Relaxed structures: Pnnm Bi2O2S(021) on P-3m1 CaZn2P2(0001)

1 cell of Bi2O2S(021) on 4 of CaZn2P2(0001), with [100] along [11-20]; the film is strained by +3.4% and −2.2% in the plane and +0.0% along its normal. The learned potential PET-MAD placed the film on the substrate, for up to three pairs of terminations. DFT then relaxed up to 6 Å on each side of the interface, with the rest of the substrate held and the rest of the film rigid, and the same atoms of each slab alone.

The interface (28 Bi, 16 Ca, 28 O, 32 P, 14 S and 32 Zn atoms), relaxed in r2SCAN+rVV10:
150
Lattice="4.0037 0 0 0 13.8693 0 0 0 64" pbc="T T F"
Zn 2 1.157 7.529
Zn 4.002 4.624 7.529
Zn 2 8.091 7.529
Zn 4.002 11.559 7.529
P 4.001 2.312 7.885
P 1.999 5.779 7.885
P 4.001 9.246 7.885
P 1.999 12.713 7.885
Ca 4.003 0 9.797
Ca 2.001 3.467 9.797
Ca 4.003 6.935 9.797
Ca 2.001 10.402 9.797
P 2.002 1.155 11.568
P 0 4.622 11.568
P 2.002 8.09 11.568
P 0 11.557 11.568
Zn 0 2.312 12.264
Zn 2.002 5.779 12.264
Zn 0 9.246 12.264
Zn 2.002 12.713 12.264
Zn 2.002 1.156 14.072
Zn 0 4.623 14.072
Zn 2.002 8.09 14.072
Zn 0 11.558 14.072
P 0 2.312 14.777
P 2.002 5.779 14.777
P 0 9.246 14.777
P 2.002 12.713 14.777
Ca 0 0 16.563
Ca 2.002 3.467 16.563
Ca 0 6.935 16.563
Ca 2.002 10.402 16.563
P 2.002 1.156 18.35
P 0 4.623 18.35
P 2.002 8.09 18.35
P 0 11.558 18.35
Zn 0 2.312 19.054
Zn 2.002 5.779 19.054
Zn 0 9.246 19.054
Zn 2.002 12.713 19.054
Zn 2.002 1.156 20.862
Zn 0 4.623 20.862
Zn 2.002 8.09 20.862
Zn 0 11.558 20.862
P 0 2.312 21.567
P 2.002 5.779 21.567
P 0 9.246 21.567
P 2.002 12.713 21.567
Ca 0 0 23.354
Ca 2.002 3.467 23.354
Ca 0 6.935 23.354
Ca 2.002 10.402 23.354
P 2.002 1.156 25.14
P 0 4.623 25.14
P 2.002 8.09 25.14
P 0 11.558 25.14
Zn 0 2.312 25.845
Zn 2.002 5.779 25.845
Zn 0 9.246 25.845
Zn 2.002 12.713 25.845
Zn 2.002 1.156 27.652
Zn 0 4.623 27.652
Zn 2.002 8.09 27.652
Zn 0 11.558 27.652
P 4.002 2.331 28.344
P 1.998 12.7 28.337
P 2.004 5.784 28.381
P 0.006 9.226 28.357
Ca 3.985 0.059 30.04
Ca 2.022 10.347 30.078
Ca 1.996 3.497 30.218
Ca 0.009 6.891 30.237
P 1.905 1.135 31.858
P 0.071 11.538 31.927
P 0.03 4.63 32.1
P 2.016 8.125 32.136
Zn 2.09 12.69 32.14
Zn 0.015 9.272 32.459
Zn 3.859 2.323 32.651
Zn 2.04 5.795 32.749
Bi 0.373 13.597 34.469
O 2.142 5.786 34.76
S 3.053 2.064 34.961
O 2.491 12.632 35.008
Bi 3.957 4.825 35.408
Bi 2.09 8.003 35.897
O 0.134 6.822 36.435
S 0.234 9.995 36.615
O 0.535 13.496 36.669
Bi 2.571 12.474 37.175
Bi 0.488 1.804 37.504
S 2.629 4.158 37.913
O 2.607 0.738 38.141
O 2.111 7.637 38.082
Bi 3.979 6.643 38.706
Bi 1.858 9.779 39.12
O 0.59 1.698 39.798
O 0.074 8.674 39.757
S 0.354 12.1 39.818
Bi 2.738 0.658 40.414
Bi 0.741 3.794 40.705
O 2.598 2.755 41.351
S 2.335 6.18 41.361
O 2.058 9.629 41.377
Bi 3.919 8.61 42.029
Bi 1.913 11.742 42.315
S 0.331 0.268 42.977
O 0.599 3.71 42.99
O 0.057 10.707 42.962
Bi 2.738 2.689 43.641
Bi 0.741 5.825 43.931
O 2.598 4.786 44.577
S 2.335 8.21 44.587
O 2.058 11.659 44.603
Bi 3.919 10.64 45.255
Bi 1.913 13.772 45.541
S 0.331 2.299 46.203
O 0.599 5.741 46.216
O 0.057 12.737 46.188
Bi 2.738 4.719 46.867
Bi 0.741 7.855 47.157
O 2.598 6.816 47.803
S 2.335 10.241 47.813
O 2.058 13.69 47.829
Bi 3.919 12.671 48.481
Bi 1.913 1.934 48.767
O 0.057 0.899 49.414
S 0.331 4.329 49.429
O 0.599 7.771 49.442
Bi 2.738 6.75 50.093
Bi 0.741 9.886 50.383
O 2.598 8.847 51.029
S 2.335 12.271 51.039
O 2.058 1.851 51.055
Bi 3.791 0.674 51.727
Bi 1.921 3.867 51.961
O 0.614 9.836 52.649
O 0.036 2.933 52.678
S 0.493 6.385 52.726
Bi 2.779 8.822 53.304
Bi 0.745 12.039 53.903
S 2.273 0.471 54.144
O 2.015 3.776 54.282
O 2.596 10.865 54.359
Bi 3.993 2.782 54.86
Bi 1.687 5.857 55.12
O 3.977 4.831 55.757
S 0.401 8.516 55.836
O 0.597 11.755 56.031
Bi 2.876 10.54 56.465

The strained slab of Pnnm Bi2O2S(021) alone (28 Bi, 28 O and 14 S atoms), relaxed in r2SCAN+rVV10:
70
Lattice="4.0037 0 0 0 13.8693 0 0 0 35.84" pbc="T T F"
Bi 0.3 0.114 6.839
O 2.596 12.703 7.224
S 2.59 2.059 7.422
O 2.067 5.689 7.551
Bi 3.736 4.626 8.218
Bi 2.044 7.71 8.448
O 0.553 13.587 8.924
O 0.078 6.797 9.041
S 0.434 10.209 9.088
Bi 2.6 12.289 9.299
Bi 0.686 1.668 10.072
S 2.562 4.174 10.585
O 2.093 7.625 10.622
O 2.621 0.735 10.703
Bi 3.972 6.701 11.35
Bi 1.826 9.9 11.651
O 0.616 1.681 12.329
O 0.081 8.716 12.276
S 0.327 12.074 12.373
Bi 2.736 0.659 12.945
Bi 0.739 3.795 13.236
O 2.597 2.756 13.882
S 2.333 6.181 13.891
O 2.057 9.63 13.908
Bi 3.917 8.611 14.559
Bi 1.911 11.743 14.845
S 0.33 0.269 15.508
O 0.597 3.711 15.52
O 0.056 10.708 15.493
Bi 2.736 2.689 16.171
Bi 0.739 5.826 16.462
O 2.597 4.787 17.108
S 2.333 8.211 17.117
O 2.057 11.66 17.134
Bi 3.917 10.641 17.785
Bi 1.911 13.773 18.071
S 0.33 2.3 18.734
O 0.597 5.742 18.746
O 0.056 12.738 18.719
Bi 2.736 4.72 19.397
Bi 0.739 7.856 19.688
O 2.597 6.817 20.334
S 2.333 10.242 20.343
O 2.057 13.691 20.36
Bi 3.917 12.672 21.011
Bi 1.911 1.935 21.297
O 0.056 0.9 21.945
S 0.33 4.33 21.96
O 0.597 7.772 21.972
Bi 2.736 6.751 22.623
Bi 0.739 9.887 22.914
O 2.057 1.852 23.586
O 2.597 8.848 23.56
S 2.333 12.272 23.57
Bi 3.79 0.675 24.258
Bi 1.92 3.868 24.491
O 0.035 2.934 25.209
O 0.613 9.837 25.179
S 0.491 6.386 25.257
Bi 2.778 8.823 25.835
Bi 0.744 12.04 26.434
S 2.271 0.472 26.674
O 2.013 3.777 26.812
O 2.594 10.866 26.889
Bi 3.992 2.783 27.39
Bi 1.686 5.858 27.65
O 3.975 4.832 28.288
S 0.4 8.517 28.367
O 0.595 11.756 28.561
Bi 2.875 10.541 28.995
